Relaxed point defects in Sr2TmBiO6 (P21/c)

Each is one defect in a periodic cell, named by the atoms that it adds and removes. Nearby atoms may have rearranged, and its site needn't be the most stable one. Unless it was free, the lattice is the bulk crystal's, which may come from another functional.

Bi in place of one O atom (Bi9O47Sr16Tm8, charge -1), loosely relaxed in r2SCAN:
80
Lattice="-11.7245 0 0.0106 -5.8413 5.955 8.3407 5.8413 5.955 -8.3407" pbc="T T T"
O -6.482 6.331 -6.284
Sr 2.677 5.813 -6.176
O -0.263 6.168 -6.139
Sr -2.565 6.076 -5.3
O -4.634 4.447 -4.706
O 1.174 4.215 -4.576
O -4.387 7.389 -4.583
O 1.743 7.088 -4.382
Tm -2.908 3.077 -4.202
Bi -5.905 6.027 -4.21
Tm 2.874 8.895 -4.126
Bi 0.105 5.915 -4.014
Tm -2.961 9.003 -4.035
O -7.562 4.829 -3.948
O -1.243 7.561 -3.711
O -7.073 7.684 -3.74
O -1.62 4.784 -3.498
O -9.008 2.954 -2.233
O -3.6 2.964 -2.097
Sr 0.162 3.118 -2.092
Sr -6.061 3.274 -2.088
O -5.471 5.739 -2.139
Sr -8.634 6.1 -2.079
O -9.385 8.601 -2.072
Sr -0.062 9.081 -2.091
Sr -5.99 9.202 -2.1
O 0.654 5.703 -2.038
O -3.628 8.537 -2.02
Sr -2.997 6.084 -1.829
O -1.991 10.567 -0.852
O -7.793 11.025 -0.766
O -1.353 1.798 -0.702
O -6.974 7.671 -0.411
O -1.279 7.684 -0.399
O -6.74 1.922 -0.209
O -7.692 4.688 -0.195
O -1.824 4.658 -0.224
Bi -3.002 2.928 -0.077
Bi -3.016 8.888 -0.052
Tm -5.847 0.043 -0.03
Bi -8.77 2.865 0.034
Tm -11.724 5.852 0.044
Bi -8.784 8.667 0.046
Tm -0.652 11.865 0.01
Tm -5.889 5.91 0.065
O -3.923 1.048 0.163
O -10.987 10.124 0.173
O -4.754 10.042 0.319
O -10.661 4.03 0.424
O -4.633 4.166 0.371
O -4.071 7.123 0.433
Bi -9.457 11.582 0.371
O -9.99 7 0.586
O -2.29 9.397 1.855
O -2.579 2.874 1.993
Sr -5.843 2.79 2.096
Sr -8.773 5.505 2.144
Sr -3.059 5.549 2.063
O -12.311 6.098 2.121
Sr -11.634 8.633 2.058
O -8.259 2.968 2.232
O -6.34 6.086 2.191
Sr -5.848 8.644 2.152
O -8.143 9.66 2.169
Sr -11.834 2.917 2.255
O -3.976 7.239 3.614
O -9.973 7.221 3.723
O -4.623 4.159 3.77
O -10.494 4.314 3.795
Tm -2.862 9.009 3.978
Bi -11.668 6 4.09
Bi -5.84 5.986 4.263
O -13.326 4.682 4.352
O -12.774 7.768 4.392
O -7.032 7.875 4.449
O -7.679 4.787 4.533
Sr -14.489 6.39 5.687
Sr -8.877 6.356 6.026
O -11.282 5.826 6.144
O -16.446 6.485 7.179

Bi in place of one O atom (Bi9O47Sr16Tm8, charge +2, atomic moments summing to 0.9 μB), loosely relaxed in r2SCAN:
80
Lattice="-11.7245 0 0.0106 -5.8413 5.955 8.3407 5.8413 5.955 -8.3407" pbc="T T T"
Sr 2.843 5.637 -6.357
Sr -3.098 5.566 -6.263
O -0.754 6.315 -6.256
O -6.425 5.966 -6.11
O 1.175 4.25 -4.995
O 1.577 7.25 -4.962
O -4.69 4.18 -4.57
Bi 0.043 5.901 -4.385
O -4.158 7.089 -4.397
Tm -2.956 2.987 -4.164
Tm 2.849 3.02 -4.17
Bi -5.864 5.808 -4.086
Tm 2.79 8.804 -4.08
Tm -2.886 8.879 -4.13
O -1.638 4.717 -3.861
O -7.485 4.582 -3.691
O -7.094 7.541 -3.706
O -1.032 7.498 -3.326
O 0.986 5.344 -2.575
Sr -0.123 3.118 -2.276
O -9.879 8.217 -2.178
Sr -5.894 3.062 -2.077
O -5.321 5.613 -2.103
Sr -2.937 6.117 -2.099
Sr -0.199 9.677 -2.061
O -9.386 2.773 -2.028
O -3.199 2.936 -1.953
Sr -8.415 6.025 -1.951
O -3.371 8.841 -2.04
Sr -5.886 9.154 -1.994
Tm 0.261 6.876 -1.368
O -1.166 5.108 -0.646
O -7.176 1.691 -0.405
O -7.31 4.512 -0.354
O -6.938 7.626 -0.41
O -7.624 10.58 -0.395
O -1.069 8.09 -0.305
O -1.868 10.861 -0.334
O -0.981 2.105 -0.105
Tm -5.739 5.941 -0.004
Bi -8.834 8.852 -0.008
Bi -2.916 8.999 0.004
Tm -5.938 11.881 0.036
Tm -11.731 0.096 0.095
Bi -2.868 2.922 0.111
Bi -8.756 2.957 0.06
O -4.103 1.275 0.301
O -10.171 6.264 0.27
O -3.945 7.189 0.287
O -4.667 10.125 0.315
O -10.586 10.257 0.327
O -4.35 4.293 0.45
O -10.032 1.311 0.667
Bi -11.547 4.814 0.923
Sr -5.864 8.626 1.943
Sr -5.795 2.876 2.004
Sr -11.724 8.733 2.04
O -2.426 9.075 2.048
O -2.279 3.319 2.105
O -6.188 6.021 2.126
O -8.33 8.929 2.118
O -8.224 3.27 2.157
Sr -3.082 5.805 2.2
O -12.377 6.219 2.224
Sr -8.626 5.872 2.341
Sr -11.717 2.348 2.535
O -10.519 4.265 3.705
O -4.248 7.261 3.805
O -4.659 4.286 3.935
O -10.125 7.166 3.934
Bi -5.837 6.005 4.186
Bi -11.785 5.911 4.275
O -7.163 7.57 4.457
O -7.536 4.762 4.553
O -13.033 7.561 4.616
O -13.393 4.589 4.692
Sr -8.822 6.201 6.221
O -11.227 5.799 6.27
O -5.421 6.092 6.255
Sr -14.594 6.231 6.304

Bi in place of one O atom (Bi9O47Sr16Tm8, charge +4, atomic moments summing to 0.9 μB), loosely relaxed in r2SCAN:
80
Lattice="-11.7245 0 0.0106 -5.8413 5.955 8.3407 5.8413 5.955 -8.3407" pbc="T T T"
Sr -2.927 5.77 -6.305
Bi -6.497 4.862 -6.185
Sr 2.342 5.912 -6.211
O -0.404 6.133 -6.207
O -4.961 4.174 -4.826
O -4.274 7.28 -4.809
O 1.154 4.271 -4.564
O 1.545 7.249 -4.365
O -7.618 4.947 -4.137
Bi -0.095 5.948 -4.142
Tm 2.883 8.957 -4.115
O -1.795 4.75 -3.862
Bi -5.78 6.239 -3.737
O -1.297 7.602 -3.749
O -7.146 7.769 -3.399
Sr -0.05 3.215 -2.152
O -9.242 2.871 -2.089
O 0.378 5.737 -2.127
Sr -8.86 6.186 -2.053
Sr -0.117 9.13 -2.15
O -3.414 2.832 -2.044
Sr -5.875 3.103 -2.016
O -3.43 8.745 -2.021
O -9.421 8.831 -1.953
O -5.062 5.621 -1.947
Sr -2.686 6.185 -1.95
Sr -5.901 9.288 -1.94
O -7.517 4.665 -0.47
O -7.15 1.73 -0.377
O -1.255 1.735 -0.404
O -1.699 10.702 -0.35
O -1.7 4.609 -0.294
O -1.215 7.7 -0.31
O -7.075 7.766 -0.317
O -7.711 10.684 -0.293
Tm -5.919 0.015 0.001
Bi -8.76 3.001 -0.031
Bi -2.936 2.955 0.019
Tm 0.011 5.872 -0.036
Bi -8.805 8.916 0.016
Bi -2.884 8.962 -0.01
Tm -5.83 5.977 0.062
O -4.233 1.338 0.287
O -10.408 4.213 0.308
O -9.919 7.137 0.336
O -10.002 1.299 0.351
O -4.546 10.19 0.443
O -4.532 4.242 0.488
O -4.06 7.316 0.529
O -10.72 10.197 0.608
Sr -11.636 2.968 2.045
O -8.298 3.154 2.025
O -2.02 9.238 2.038
Sr -5.828 2.81 2.092
O -2.423 2.848 2.086
Sr -2.964 5.648 2.111
Sr -8.804 5.658 2.102
O -12.137 5.806 2.141
O -6.407 6.127 2.108
Sr -11.363 8.1 2.067
Sr -5.867 8.701 2.086
O -8.412 9.058 2.05
O -4.635 4.297 3.696
O -4.184 7.255 3.694
O -10.535 4.208 3.918
O -10.003 7.078 3.858
Bi -5.834 5.973 4.089
Tm -2.921 8.945 4.147
Tm -8.779 2.99 4.176
Bi -11.723 5.881 4.225
Tm -8.803 8.911 4.183
O -12.875 7.647 4.477
O -7.048 7.66 4.541
O -13.425 4.734 4.562
O -7.475 4.723 4.561
O -5.156 5.763 6.054
Sr -8.786 6.192 6.22
Sr -14.466 6.257 6.204
O -11.277 5.835 6.259
Tm -5.734 6.095 7.943

Bi in place of one Sr atom (Bi9O48Sr15Tm8, charge +3), loosely relaxed in r2SCAN:
80
Lattice="-11.7245 0 0.0106 -5.8413 5.955 8.3407 5.8413 5.955 -8.3407" pbc="T T T"
Sr 2.822 5.716 -6.34
Sr -3.012 5.747 -6.241
O -0.552 6.126 -6.215
O -6.443 6.127 -6.122
O 1.176 4.251 -4.601
O 1.686 7.18 -4.635
O -4.741 4.212 -4.54
O -4.249 7.209 -4.524
Tm -2.904 2.983 -4.172
Bi 0.048 5.955 -4.209
Tm 2.884 2.972 -4.149
Bi -5.857 5.935 -4.134
O -1.568 4.727 -3.65
O -1.173 7.597 -3.713
O -7.756 4.898 -3.554
O -7.233 7.515 -3.496
O -3.363 2.828 -2.051
Sr -5.82 3.093 -2.105
Sr -0.081 3.165 -2.076
O -5.359 5.719 -2.129
O 1.037 5.82 -2.127
Sr -2.888 6.2 -2.052
Bi -8.563 6.357 -2.085
O -3.384 8.786 -2.054
Sr -5.854 9.23 -2.08
Sr -0.136 9.21 -2.071
O -9.351 2.726 -2.031
O -9.387 8.447 -2.04
O -7.834 4.898 -0.596
O -7.279 7.548 -0.623
O -7.613 10.548 -0.491
O -7.115 1.834 -0.362
O -1.692 4.691 -0.403
O -1.255 7.68 -0.364
O -1.243 1.752 -0.328
O -1.753 10.644 -0.349
Tm -11.725 0.007 0.015
Tm -5.882 0.007 0.005
Bi -8.847 2.968 -0.02
Bi -2.909 2.987 -0.007
Tm -5.829 5.922 0.01
Tm -11.668 5.952 0.016
Bi -8.824 8.923 0.044
Bi -2.933 8.935 -0.005
O -4.144 1.297 0.344
O -4.623 4.185 0.342
O -4.645 10.138 0.327
O -10.496 4.168 0.4
O -4.176 7.251 0.353
O -10.485 10.137 0.354
O -9.988 1.266 0.453
O -9.979 7.258 0.517
O -8.245 3.216 1.991
O -2.422 3.158 2.041
O -8.207 9.133 2.032
Sr -5.778 2.731 2.066
Sr -11.655 2.775 2.058
Sr -2.946 5.762 2.057
O -12.182 6.077 2.122
O -6.36 6.102 2.101
Sr -11.687 8.649 2.082
Sr -5.741 8.685 2.122
O -2.454 9.092 2.056
Sr -8.847 5.728 2.154
O -10.527 4.236 3.835
O -4.674 4.244 3.818
O -10.028 7.198 3.841
O -4.172 7.166 3.785
Tm -2.961 3.011 4.117
Tm -8.762 2.979 4.16
Bi -11.709 5.959 4.17
Bi -5.856 5.952 4.169
O -7.528 4.731 4.539
O -12.906 7.685 4.506
O -7.029 7.656 4.531
O -13.376 4.696 4.557
O -5.35 5.794 6.221
O -11.249 5.866 6.218
Sr -14.588 6.208 6.222
Sr -8.732 6.188 6.254

Bi in place of one Tm atom (Bi9O48Sr16Tm7, charge +2), relaxed in r2SCAN:
80
Lattice="-11.7245 0 0.0106 -5.8413 5.955 8.3407 5.8413 5.955 -8.3407" pbc="T T T"
Tm -0.018 5.955 -8.334
O -6.429 6.155 -6.282
Sr -2.948 5.72 -6.213
Sr 2.806 5.714 -6.221
O -0.477 6.109 -6.209
O -4.685 4.261 -4.573
O -4.209 7.18 -4.558
O 1.173 4.244 -4.54
O 1.662 7.187 -4.524
Tm -8.802 2.977 -4.16
Tm -2.94 2.977 -4.164
Bi -0.007 5.957 -4.163
Bi -5.853 5.95 -4.146
O -1.692 4.738 -3.806
O -7.547 4.753 -3.824
O -1.212 7.648 -3.799
O -7.044 7.652 -3.821
Sr -5.915 3.207 -2.073
Sr -0.059 3.256 -2.118
O -5.342 5.783 -2.123
O 0.494 5.816 -2.121
Sr -8.739 6.201 -2.095
Sr -2.863 6.19 -2.077
Sr -0.062 9.126 -2.116
Sr -5.909 9.173 -2.093
O -9.313 2.797 -2.028
O -3.415 2.797 -2.026
O -9.3 8.781 -2.022
O -3.408 8.805 -2.02
O -7.144 1.747 -0.366
O -1.167 1.727 -0.412
O -1.725 4.636 -0.4
O -7.61 4.689 -0.401
O -7.102 7.722 -0.386
O -1.255 7.716 -0.377
O -7.627 10.649 -0.357
O -1.693 10.691 -0.423
Bi -11.721 -0.001 0.011
Bi -8.79 3.003 -0.011
Bi -2.951 2.98 0.012
Tm -11.723 5.954 0.012
Tm -5.861 5.955 0.006
Bi -8.77 8.928 0.001
Bi -2.932 8.906 0.022
O -10.011 1.204 0.415
O -4.088 1.255 0.367
O -10.471 4.186 0.387
O -4.622 4.184 0.394
O -4.113 7.222 0.414
O -9.998 7.272 0.414
O -10.549 10.183 0.428
O -4.573 10.165 0.38
O -8.313 3.105 2.031
O -2.425 3.127 2.036
O -8.306 9.109 2.039
O -2.403 9.118 2.038
Sr -5.813 2.737 2.108
Sr -11.666 2.784 2.13
Sr -8.857 5.72 2.092
Sr -2.985 5.706 2.106
O -12.218 6.09 2.135
O -6.379 6.128 2.134
Sr -11.658 8.651 2.132
Sr -5.806 8.703 2.083
O -10.512 4.26 3.81
O -4.677 4.259 3.829
O -10.031 7.172 3.817
O -4.176 7.159 3.832
Tm -14.645 2.978 4.183
Tm -8.783 2.977 4.176
Bi -11.714 5.953 4.176
Bi -5.868 5.96 4.157
O -13.384 4.723 4.539
O -7.514 4.731 4.563
O -7.036 7.649 4.587
O -12.894 7.666 4.551
O -11.244 5.8 6.222
Sr -14.527 6.2 6.241
Sr -8.774 6.185 6.223
O -5.291 5.754 6.291

Sr in place of one Tm atom (Bi20O120Sr41Tm19, charge -1), relaxed in r2SCAN:
200
Lattice="-11.7035 5.955 8.3459 -11.7454 5.955 -8.3248 -5.8413 -11.91 8.3407" pbc="T T T"
O -12.361 6.193 -6.06
O -10.56 4.245 -4.542
O -15.904 7.164 -4.532
Tm -14.66 2.987 -4.153
Tm -8.803 2.972 -4.167
O -12.916 1.701 -3.77
O -13.405 4.71 -3.698
O -11.208 -0.162 -2.12
Sr -14.613 0.245 -2.08
Sr -8.734 0.251 -2.078
Sr -17.648 3.22 -2.072
Sr -11.782 3.221 -2.078
O -17.08 5.781 -2.112
Sr -14.603 6.209 -2.057
O -15.178 2.797 -2.025
O -9.299 2.807 -2.034
O -7.629 -1.26 -0.387
O -13.471 -1.24 -0.407
O -18.824 1.783 -0.363
O -12.967 1.763 -0.37
O -7.114 1.756 -0.379
O -19.338 4.687 -0.371
O -13.477 4.685 -0.368
O -18.8 7.712 -0.38
Bi -14.613 -2.951 0.028
Bi -8.792 -2.977 0.008
Tm -17.597 0 0.019
Tm -11.717 0.002 0.008
Tm -5.858 -0.005 -0.001
Sr 0 0 0
Bi -14.655 2.973 0.01
Bi -8.79 2.978 0.007
Tm -17.58 5.946 0.016
Tm -11.724 5.955 0.01
Bi -20.488 8.891 0.027
O -10.474 -1.76 0.387
O -4.677 -1.807 0.381
O -16.329 -1.747 0.384
O -15.84 1.271 0.396
O -9.971 1.27 0.397
O -4.125 1.283 0.387
O -16.336 4.189 0.392
O -10.478 4.188 0.382
O -21.642 7.148 0.384
O -15.825 7.213 0.408
O -15.682 -4.639 0.492
O -22.146 10.011 0.467
O -8.281 -2.806 2.048
O -2.429 -2.809 2.037
O -8.252 3.132 2.039
Sr -14.715 -6.248 2.116
O -12.242 -5.779 2.139
Sr -17.528 -3.227 2.075
Sr -11.647 -3.222 2.09
Sr -5.805 -3.228 2.104
O -20.018 -2.79 2.064
O -14.08 -2.715 2.065
Sr -3.02 -0.257 2.062
Sr -20.57 -0.244 2.102
Sr -14.705 -0.223 2.089
Sr -8.839 -0.238 2.086
O -18.097 0.17 2.145
O -12.224 0.172 2.137
O -6.356 0.158 2.132
Sr -17.517 2.728 2.097
Sr -11.672 2.726 2.078
Sr -5.785 2.718 2.097
O -20 3.138 2.06
O -14.154 3.121 2.054
Sr -20.562 5.701 2.11
Sr -14.714 5.691 2.108
O -23.942 6.112 2.149
O -18.082 6.109 2.145
O -12.256 6.132 2.12
Sr -23.402 8.668 2.125
Sr -17.495 8.675 2.1
O -19.947 9.044 2.073
O -10.519 4.241 3.68
O -10.534 -7.652 3.772
O -15.882 -4.744 3.825
O -10.03 -4.737 3.797
O -4.171 -4.737 3.794
O -22.264 -1.711 3.809
O -16.405 -1.717 3.781
O -10.534 -1.705 3.782
O -4.672 -1.709 3.783
O -21.757 1.215 3.809
O -15.899 1.209 3.782
O -10.026 1.211 3.792
O -22.255 4.24 3.802
O -16.399 4.24 3.792
O -21.755 7.166 3.806
O -15.891 7.17 3.803
Bi -11.699 5.944 4.137
Bi -11.717 -5.95 4.173
Bi -17.589 -5.944 4.224
Bi -5.853 -5.95 4.171
Tm -20.496 -2.983 4.192
Tm -14.641 -2.971 4.162
Tm -8.786 -2.97 4.175
Bi -23.441 -0.001 4.187
Bi -17.576 -0.004 4.183
Bi -11.712 0.004 4.179
Bi -5.848 0.001 4.175
Tm -20.502 2.97 4.186
Tm -14.648 2.971 4.199
Tm -8.793 2.984 4.169
Bi -23.435 5.95 4.189
Bi -17.572 5.95 4.187
O -13.408 4.744 4.532
O -13.398 -7.17 4.558
O -7.533 -7.166 4.555
O -12.89 -4.24 4.569
O -7.033 -4.239 4.558
O -19.263 -1.21 4.569
O -13.39 -1.209 4.578
O -7.532 -1.214 4.552
O -24.616 1.71 4.577
O -18.755 1.705 4.578
O -12.884 1.717 4.58
O -7.025 1.711 4.552
O -25.117 4.737 4.566
O -19.259 4.737 4.565
O -18.755 7.652 4.59
O -18.77 -4.24 4.681
Sr -5.885 -8.668 6.236
O -17.033 -6.131 6.24
O -11.207 -6.109 6.215
O -5.347 -6.113 6.212
O -22.931 -0.158 6.23
O -17.065 -0.172 6.224
O -11.191 -0.172 6.215
O -17.046 5.779 6.222
Sr -14.573 6.248 6.244
O -9.341 -9.044 6.288
Sr -11.793 -8.675 6.261
Sr -14.574 -5.692 6.253
Sr -8.727 -5.701 6.251
O -21.036 -3.131 6.322
O -15.135 -3.122 6.306
O -9.288 -3.139 6.301
Sr -23.503 -2.717 6.264
Sr -17.617 -2.726 6.283
Sr -11.771 -2.729 6.264
Sr -20.448 0.239 6.275
Sr -14.583 0.223 6.272
Sr -8.718 0.245 6.26
Sr -26.271 0.258 6.302
O -15.21 2.713 6.295
O -26.857 2.812 6.322
O -21.006 2.806 6.313
O -9.272 2.791 6.298
Sr -23.483 3.227 6.256
Sr -17.643 3.223 6.271
Sr -11.763 3.228 6.286
O -7.141 -10.009 7.895
O -13.602 4.633 7.859
O -13.464 -7.213 7.953
O -7.647 -7.147 7.978
O -18.811 -4.188 7.979
O -12.953 -4.19 7.968
O -25.163 -1.283 7.974
O -19.318 -1.27 7.964
O -13.448 -1.272 7.964
O -12.961 1.744 7.976
O -24.608 1.809 7.981
O -18.814 1.761 7.974
Bi -8.801 -8.89 8.334
Tm -11.708 -5.946 8.345
Bi -8.771 -2.977 8.343
Tm -11.691 0 8.342
Bi -14.675 2.951 8.332
Bi -20.499 -2.978 8.355
Bi -14.633 -2.973 8.35
Tm -23.43 0.006 8.362
Tm -17.571 -0.001 8.353
O -10.49 -7.712 8.74
O -15.812 -4.685 8.729
O -9.951 -4.687 8.731
O -22.174 -1.756 8.741
O -16.321 -1.763 8.73
O -10.464 -1.783 8.724
O -21.658 1.26 8.749
O -15.818 1.242 8.77
Sr -14.686 -6.209 10.419
Sr -17.506 -3.221 10.439
Sr -11.64 -3.221 10.433
O -19.99 -2.807 10.395
O -14.11 -2.797 10.386
Sr -20.555 -0.251 10.439
Sr -14.676 -0.245 10.441
O -12.209 -5.781 10.473
O -18.081 0.162 10.481
O -15.884 -4.709 12.059
O -16.372 -1.7 12.129
Tm -20.485 -2.972 12.528
Tm -14.628 -2.987 12.513
O -13.385 -7.163 12.895
O -18.729 -4.244 12.903
O -16.93 -6.192 14.421
